Relaxed structures: amorphous C35B30N27Si8 at 2.542 g/cm³

A learned potential made each cell by melting and quenching, and DFT then relaxed it at 0 K.

A cell of the glass, at a fixed density (B29C34N27Si8), relaxed in r2SCAN+rVV10:
98
Lattice="9.5294 0 0 0 9.5294 0 0 0 9.5294" pbc="T T T"
C 0.731 5.583 0.022
N 9.431 8.053 0.228
C 6.734 4.688 0.37
N 7.59 0.62 0.565
C 6.645 7.267 0.586
B 2.313 1.595 0.762
Si 3.993 3.821 0.945
C 4.066 5.721 0.857
Si 1.407 8.52 0.946
B 9.069 3.546 1.026
C 0.381 4.833 1.286
N 1.363 0.645 1.382
N 2.797 2.698 1.514
C 5.692 7.636 1.51
B 6.695 3.937 1.676
C 4.451 6.849 1.677
N 7.916 3.08 1.863
N 5.331 3.508 2.036
B 7.628 0.665 2.064
N 2.115 7.455 2.113
C 3.497 7.629 2.269
C 5.456 8.96 2.3
B 0.651 1.025 2.572
C 0.718 5.112 2.608
N 6.25 0.507 2.715
C 4.152 8.817 2.775
B 2.48 2.734 2.886
B 1.271 6.524 2.912
N 8.793 0.569 2.953
B 4.66 4.119 3.12
N 1.342 1.997 3.394
Si 7.901 3.601 3.498
N 3.371 3.647 3.568
B 5.725 1.526 3.748
C 3.691 0.006 3.871
B 0.192 4.292 3.928
N 5.028 5.364 3.851
Si 6.798 5.587 3.932
N 7.627 7.073 4.015
C 0.714 7.135 4.158
C 4.307 1.199 4.312
B 0.44 2.633 4.306
N 6.587 2.667 4.299
B 8.524 0.629 4.426
C 3.2 4.322 4.738
C 4.049 5.464 4.797
B 8.915 6.828 4.792
C 2.74 8.952 4.793
B 6.995 8.053 4.878
B 1.557 7.967 5.026
N 9.167 1.708 5.137
N 7.549 9.354 5.163
B 6.432 3.535 5.471
N 7.101 4.827 5.487
B 3.411 1.507 5.555
Si 0.29 4.757 5.863
N 3.842 6.227 5.868
N 5.985 7.64 5.858
C 2.812 0.159 6.019
C 3.042 3.948 6.032
B 4.674 7.272 6.326
C 8.838 6.43 6.359
B 8.834 2.131 6.479
C 1.184 8.081 6.537
C 3.255 2.638 6.569
B 7.589 5.615 6.642
N 5.72 3.326 6.66
Si 6.986 0.222 6.782
B 4.909 2.171 6.757
B 2.962 5.319 6.827
N 5.297 0.795 6.944
N 9.455 3.355 6.877
B 4.21 9.373 6.91
C 1.798 9.213 6.985
C 1.365 5.597 7.166
B 6.637 7.308 7.187
C 0.489 6.963 7.282
N 7.942 1.474 7.398
N 4.238 8.04 7.482
B 6.06 4.242 7.731
N 7.271 8.426 7.829
C 6.537 5.868 7.88
C 3.113 2.555 8.057
B 0.311 3.515 8.24
C 3.655 5.03 8.174
B 2.249 0.092 8.344
C 1.011 4.854 8.415
B 3.504 7.585 8.633
C 3.68 3.728 8.694
C 2.668 1.47 8.797
B 0.343 6.96 8.916
C 6.637 3.617 8.996
Si 7.728 2.019 9.052
C 3.785 6.106 9.106
N 2.574 8.488 9.232
N 9.23 2.825 9.343
C 6.647 5.994 9.338
Si 7.822 8.567 9.456

A cell of the glass, at a fixed density (B31C36N27Si8), relaxed in r2SCAN+rVV10:
102
Lattice="9.6376 0 0 0 9.6376 0 0 0 9.6376" pbc="T T T"
N 3.954 5.796 0.192
N 2.626 8.015 0.462
N 6.364 3.611 0.55
Si 7.811 2.662 0.659
B 2.813 6.577 0.853
C 1.492 5.687 1.02
B 3.544 2.25 1.055
C 3.174 3.815 1.138
C 1.802 4.29 1.069
Si 3.704 9.248 1.08
B 0.65 3.261 1.291
N 8.952 3.765 1.251
B 8.649 5.156 1.317
C 0.165 6.226 1.301
B 6.101 0.768 1.407
N 7.574 1.153 1.443
B 6.093 4.848 1.363
C 5.459 9.052 1.419
B 4.271 5.029 1.481
N 7.302 5.702 1.51
N 0.79 1.829 1.596
C 4.994 1.913 1.687
C 9.16 7.439 1.667
B 7.585 7.13 1.78
B 2.141 1.428 1.86
Si 9.091 0.738 2.11
N 0.076 8.733 2.081
B 6.178 7.951 2.19
N 3.381 6.103 2.525
N 2.419 0.13 2.605
C 5.13 2.358 3.095
B 1.195 8.947 3.053
N 5.523 7.31 3.305
B 2.363 5.329 3.364
B 4.22 6.745 3.515
C 6.506 2.115 3.59
C 4.425 1.246 3.829
C 2.746 3.894 3.822
N 9.062 1.289 3.908
C 7.436 3.094 3.916
B 4.28 3.433 3.931
B 3.004 0.722 3.977
C 1.068 5.892 3.963
C 8.793 2.728 4.076
C 1.678 3.106 4.21
C 0.256 3.586 4.224
C 6.614 0.909 4.27
C 0.001 4.978 4.263
B 0.514 7.25 4.28
B 7.957 0.517 4.629
C 5.324 0.567 4.629
B 6.532 4.117 4.64
C 8.391 5.704 4.616
C 1.948 1.734 4.742
C 8.685 7.056 4.708
B 0.673 0.872 4.765
B 1.027 8.72 4.784
N 7.081 5.38 4.891
Si 5.874 6.695 4.875
N 5.114 3.908 5.022
N 4.17 6.501 4.999
N 3.262 9.278 5.107
C 7.918 7.951 5.457
C 2.302 8.546 5.601
C 8.469 9.234 5.626
B 4.552 9.504 5.71
N 6.635 7.786 5.921
C 0.144 0.04 5.977
B 3.116 6.282 5.996
B 2.467 2.112 6.192
Si 4.221 3.99 6.541
N 2.779 4.992 6.541
C 2.486 7.588 6.726
N 3.794 2.324 6.759
B 1.391 4.81 7.066
N 4.665 9.313 7.161
C 1.41 2.312 7.263
C 0.617 9.616 7.305
C 0.509 6.021 7.434
C 1.114 7.245 7.435
C 0.752 3.47 7.504
B 3.899 8.042 7.486
Si 6.393 8.025 7.671
N 5.138 4.634 7.848
C 1.319 1.027 7.9
Si 4.522 1.29 7.946
B 8.588 5.833 7.878
N 6.133 1.949 8.028
N 8.004 4.455 7.961
N 4.872 7.167 8.018
B 8.957 3.359 8.065
N 7.837 7.049 8.18
C 0.497 8.407 8.171
N 7.47 9.351 8.231
B 7.363 1.175 8.26
Si 6.428 3.699 8.433
B 8.539 8.299 8.352
B 4.624 5.834 8.593
N 8.411 2.14 8.736
C 2.124 0.544 8.928
B 1.697 8.712 9.25
C 3.389 1.043 9.491

A cell of the glass, at a fixed density (B29C34N27Si8), relaxed in r2SCAN+rVV10:
98
Lattice="9.5294 0 0 0 9.5294 0 0 0 9.5294" pbc="T T T"
Si 4.387 3.606 0.015
C 4.667 9.191 0.002
N 6.352 6.428 0.176
C 4.065 7.854 0.237
C 1.643 0.721 0.278
B 8.951 8.948 0.519
B 0.579 4.944 0.617
C 7.204 1.069 0.877
N 8.691 7.477 0.92
C 4.802 0.596 0.997
C 5.869 1.565 1.072
B 5.875 3.089 1.267
C 1.1 1.103 1.45
B 6.299 5.89 1.481
C 3.739 7.537 1.626
C 8.208 1.505 1.75
C 9.298 0.448 1.762
N 7.469 5.201 1.982
N 0.613 5.54 1.963
B 3.691 0.466 2.093
B 3.964 6.145 2.232
Si 8.685 6.398 2.243
C 6.945 3.826 2.259
N 5.246 5.623 2.374
C 3.324 8.528 2.452
B 8.095 2.762 2.632
N 2.935 5.347 2.738
N 3.186 1.595 2.831
B 1.682 1.704 2.767
B 1.654 6.004 2.781
B 5.533 4.336 3
C 9.383 0.017 3.185
C 1.049 2.948 3.494
B 3.195 4.274 3.622
C 9.142 2.997 3.746
N 8.249 7.178 3.659
N 4.54 3.769 3.832
C 2.925 8.108 3.797
C 0.859 0.668 3.891
C 1.799 7.114 3.93
B 8.443 8.571 3.898
Si 4.092 2.133 4.136
N 5.521 1.101 4.201
C 1.935 3.694 4.268
B 6.61 1.771 4.68
B 5.119 9.26 4.676
C 3.734 8.52 4.826
B 8.194 6.453 4.93
C 8.71 3.112 5.106
C 1.261 6.913 5.188
N 6.181 8.561 5.231
B 7.55 9.105 5.226
C 1.071 0.636 5.277
C 7.325 2.814 5.421
C 9.522 6.403 5.646
N 3.557 1.751 5.743
B 1.541 3.877 5.701
N 7.036 6.059 5.696
B 3.424 7.458 5.946
B 2.379 1.058 6.071
C 0.175 3.253 6.08
N 4.319 6.33 6.089
Si 5.818 7.186 6.147
C 0.12 0.353 6.328
C 8.264 0.229 6.383
C 1.979 7.334 6.371
B 6.583 3.619 6.538
N 5.148 3.63 6.691
N 2.335 4.307 6.848
Si 3.984 4.887 6.982
B 7.52 5.658 7.001
C 9.442 6.773 6.999
Si 4.556 2.083 7.129
N 2.228 0.745 7.472
N 5.819 0.986 7.546
N 7.291 4.411 7.549
C 1.161 7.291 7.479
B 0.154 3.013 7.588
B 0.917 0.209 7.656
N 8.295 6.676 7.702
N 5.629 7.847 7.751
Si 7.554 1.019 7.904
B 1.511 4.031 8.054
B 5.429 9.222 8.175
N 8.541 2.447 8.331
N 3.642 2.363 8.615
B 8.177 3.857 8.589
B 2.644 1.318 8.742
N 4.118 5.132 8.727
C 1.577 7.896 8.764
B 5.325 7.139 9.021
B 2.832 5.748 9.088
C 2.768 7.299 9.14
C 0.794 9.161 9.096
N 1.735 4.792 9.286
Si 8.043 6.398 9.347
N 7.603 0.139 9.455
N 8.798 4.788 9.472

A cell of the glass, at a fixed density (B31C36N27Si8), relaxed in r2SCAN+rVV10:
102
Lattice="9.6376 0 0 0 9.6376 0 0 0 9.6376" pbc="T T T"
B 3.746 7.49 0.12
B 7.871 7.471 0.061
Si 1.874 3.139 0.161
C 0.402 7.329 0.188
C 9.154 0.091 0.334
Si 4.446 4.867 0.331
B 7.179 4.965 0.328
C 6.076 1.482 0.369
C 9.125 8.474 0.428
C 4.801 0.79 0.541
B 8.116 2.682 0.616
N 3.512 3.4 0.569
N 8.223 4.129 0.809
N 7.397 6.389 0.839
B 5.467 8.928 0.904
N 2.998 7.918 1.335
C 6.999 1.892 1.352
C 0.727 6.544 1.388
C 3.638 0.967 1.482
Si 0 4.771 1.524
N 0.986 3.342 1.634
B 3.787 2.582 1.799
N 4.999 5.522 1.815
B 2.658 9.37 1.793
B 2.359 6.747 1.998
Si 6.259 6.61 2.066
N 5.952 8.347 2.11
C 6.999 1.701 2.721
N 2.764 5.509 2.731
C 1.286 9.542 2.702
B 1.046 2.605 2.847
C 0.877 7.062 2.754
N 4.244 3.229 2.969
B 4.203 4.959 2.957
C 0.634 1.118 3.055
C 0.606 8.389 3.226
B 5.486 9.162 3.228
N 9.261 4.968 3.301
C 6.084 0.932 3.561
C 8.054 2.315 3.648
N 7.027 6.16 3.589
C 9.009 1.104 3.734
Si 1.354 5.47 3.746
B 8.444 6.05 3.938
B 4.921 2.263 4.01
B 9.051 3.623 4.038
N 1.104 3.319 4.143
N 4.486 8.586 4.127
C 9.203 8.441 4.221
C 4.738 5.863 4.348
C 8.47 9.62 4.384
B 4.022 7.249 4.535
C 6.107 6.312 4.579
B 7.17 3.078 4.814
B 3.68 9.541 4.832
B 7.004 0.468 4.894
N 5.751 3.202 4.933
C 3.856 1.447 4.976
C 8.888 7.13 5.033
Si 2.271 2.461 5.329
N 8.245 3.909 5.291
C 2.717 7.474 5.353
Si 4.651 4.425 5.526
C 1.711 6.441 5.567
N 2.666 8.776 5.703
N 2.97 4.004 5.754
C 6.405 6.97 5.814
B 1.908 4.918 6.047
C 0.408 6.957 6.022
C 7.748 7.335 5.989
N 6.545 0.651 6.243
N 1.647 1.32 6.482
B 8.919 4.036 6.483
Si 4.952 1.409 6.58
N 0.699 4.366 6.612
B 2.624 0.248 6.706
C 5.397 7.206 6.831
N 5 4.807 7.124
C 0.057 7.275 7.316
C 8.251 7.58 7.275
B 7.374 0.854 7.454
N 3.802 0.442 7.577
B 0.723 1.442 7.589
B 4.552 6.118 7.564
C 8.834 1.167 7.741
N 5.58 2.509 7.791
N 8.583 3.783 7.873
B 5.605 3.904 8.018
B 0.342 4.226 7.993
B 5.879 7.825 8.092
C 7.379 7.75 8.32
B 8.111 2.449 8.369
C 0.804 6.967 8.54
C 6.571 1.776 8.586
B 1.972 5.848 8.744
B 4.344 0.009 8.818
N 1.086 1.849 8.946
C 3.516 6.157 8.889
N 1.321 4.57 8.997
N 5.999 4.51 9.289
C 4.976 8.278 9.257
B 9.257 1.505 9.367

A cell of the glass, at a fixed density (B29C34N27Si8), relaxed in r2SCAN+rVV10:
98
Lattice="9.5294 0 0 0 9.5294 0 0 0 9.5294" pbc="T T T"
C 7.047 9.262 0.037
N 5.031 2.704 0.143
C 7.947 2.215 0.183
C 7.929 0.885 0.568
B 7.224 7.602 0.639
B 0.88 8.696 0.641
C 1.516 0.632 0.764
N 4.907 5.206 0.78
C 8.535 3.261 1.03
Si 4.245 6.765 1.047
C 7.773 4.566 1.131
B 5.868 9.091 1.124
N 5.773 7.64 1.465
B 4.891 2.198 1.597
B 2.824 0.57 1.685
C 0.199 3.101 1.715
C 0.985 1.734 1.887
N 3.429 1.873 1.853
N 0.973 7.89 1.868
C 8.275 0.768 2.007
Si 6.01 4.512 1.977
C 5.691 0.755 2.069
B 8.406 5.637 2.083
N 8.043 7.198 2.109
B 2.359 7.789 2.374
B 2.336 2.453 2.508
N 3.19 6.564 2.471
C 7.063 0.738 2.635
N 3.14 8.995 2.562
C 9.443 1.123 2.7
N 5.32 3.167 2.722
C 0.693 4.091 2.686
B 9.353 7.702 2.708
C 9.522 5.265 2.997
Si 6.475 7.177 3.051
C 1.972 3.733 3.345
N 6.233 5.545 3.327
C 5.23 0.903 3.558
Si 2.995 5.321 3.679
B 5.129 2.385 3.922
C 6.67 0.941 3.956
Si 4.219 9.024 3.954
C 0.135 1.231 4.115
B 0.504 6.196 4.105
N 5.529 7.947 4.247
C 0.062 7.779 4.274
B 1.436 0.534 4.726
B 5.725 5.217 4.675
C 1.266 8.536 4.671
N 4.328 5.112 4.867
C 1.681 5.741 4.944
C 7.303 1.52 5.039
C 8.693 1.702 5.01
B 1.641 4.094 5.092
N 2.661 0.79 5.44
N 5.04 2.385 5.437
C 2.272 7.995 5.414
N 7.407 7.248 5.485
B 8.645 8.001 5.511
B 6.144 8.043 5.559
C 3.35 8.933 5.649
N 0.262 3.843 5.766
N 6.662 4.964 5.794
C 9.367 2.539 6.03
N 2.733 3.657 6.037
B 7.708 5.928 6.01
C 2.21 6.653 5.955
B 6.188 1.862 6.121
Si 3.475 2.136 6.167
B 3.91 4.552 6.161
N 8.893 8.535 6.839
B 0.374 4.812 6.945
N 8.893 5.818 6.924
C 4.163 8.594 6.899
C 5.572 8.728 6.891
C 0.304 1.897 7.044
B 6.183 4.563 7.098
C 2.569 6.386 7.27
N 4.788 4.548 7.368
C 6.303 1.563 7.668
B 1.929 4.958 7.822
B 0.174 9.175 7.831
N 3.64 1.894 7.87
C 0.701 1.113 8.044
Si 8.755 7.178 8.022
B 3.414 7.59 7.999
B 6.397 9.525 8.088
N 7.066 4.149 8.214
B 4.944 1.907 8.445
B 7.081 2.701 8.517
B 2.547 2.585 8.687
N 2.581 4.042 8.818
N 0.331 8.238 8.928
Si 4.326 4.207 9.049
C 1.531 1.451 9.084
N 7.505 6.614 9.066
B 7.41 5.127 9.227
N 3.64 7.672 9.357

A cell of the glass, at a fixed density (B31C36N27Si8), relaxed in r2SCAN+rVV10:
102
Lattice="9.6376 0 0 0 9.6376 0 0 0 9.6376" pbc="T T T"
B 6.856 0.906 0.093
B 0.411 6.933 0.087
C 5.181 2.759 0.174
N 2.228 0.913 0.271
C 5.138 1.231 0.305
C 6.46 7.742 0.609
C 5.029 5.163 0.677
N 9.459 0.073 1.035
C 4.73 3.782 1.048
N 8.354 4.26 1.023
B 4.967 7.699 0.981
N 7.669 1.791 1.183
C 4.388 6.294 1.208
N 9.192 7.221 1.169
C 4.581 0.532 1.481
B 2.014 3.458 1.464
N 4.266 8.826 1.497
B 2.412 1.231 1.617
B 8.872 1.287 1.714
B 7.53 3.201 1.67
B 8.959 8.536 1.678
Si 8.729 5.741 1.886
C 3.203 6.167 2.007
C 3.799 3.625 2.174
B 6.668 7.417 2.233
C 1.579 2.207 2.408
B 2.806 4.741 2.381
C 3.776 1.125 2.482
B 3.219 8.465 2.494
N 2.629 7.193 2.62
N 7.253 6.15 2.667
C 0.172 1.908 2.922
N 8.183 8.698 2.906
N 6.924 3.472 2.983
N 0.229 5.357 3.125
C 3.802 2.469 3.155
B 1.36 4.527 3.24
B 6.685 8.729 3.228
C 3.181 0.068 3.415
C 2.36 2.332 3.727
Si 6.719 5.009 3.781
B 0.596 0.776 4.132
B 7.129 2.513 4.122
C 0.098 2.889 4.059
B 5.793 0.058 4.173
C 2.162 0.861 4.3
B 4.917 2.471 4.303
B 9.149 5.695 4.296
C 4.307 9.14 4.392
C 1.469 3.375 4.452
N 5.251 5.619 4.494
Si 8.457 8.406 4.583
C 6.093 1.513 4.668
Si 5.076 7.344 4.916
B 8.453 3.168 4.976
N 8.15 4.805 5.005
C 6.661 8.374 5.033
N 9.347 0.132 5.072
N 9.085 6.885 5.066
B 4.424 4.681 5.264
N 5.06 3.399 5.399
C 3.877 0.069 5.69
C 2.652 0.684 5.698
B 1.853 4.102 5.862
N 3.116 4.886 5.904
B 8.356 6.022 5.975
B 5.858 2.372 6.058
B 6.361 9.359 6.234
N 8.832 2.544 6.325
N 4.325 7.005 6.467
Si 9.062 0.858 6.618
B 3.37 5.989 6.836
C 4.892 9.534 6.771
N 0.931 4.19 7.014
B 2.062 1.111 7.069
B 9.141 3.696 7.109
C 7.509 0.081 7.316
B 4.343 8.161 7.268
C 8.001 6.046 7.41
C 6.28 2.216 7.568
N 0.767 0.696 7.705
N 3.038 1.808 7.887
C 8.003 4.612 7.99
C 6.99 1.212 8.14
N 2.673 6.111 8.093
C 7.507 7.072 8.211
C 7.453 8.544 8.297
Si 4.164 0.519 8.382
N 3.596 8.432 8.45
C 6.587 4.37 8.541
Si 1.616 4.813 8.502
C 5.917 3.177 8.603
B 2.523 7.491 8.626
B 2.373 2.159 9.12
N 1.282 7.93 9.185
Si 0.906 9.615 9.325
B 8.794 4.703 9.382
C 6.112 5.409 9.385
N 0.369 5.543 9.369
C 6.742 6.637 9.358
N 1.958 3.449 9.598
C 6.991 8.934 9.553
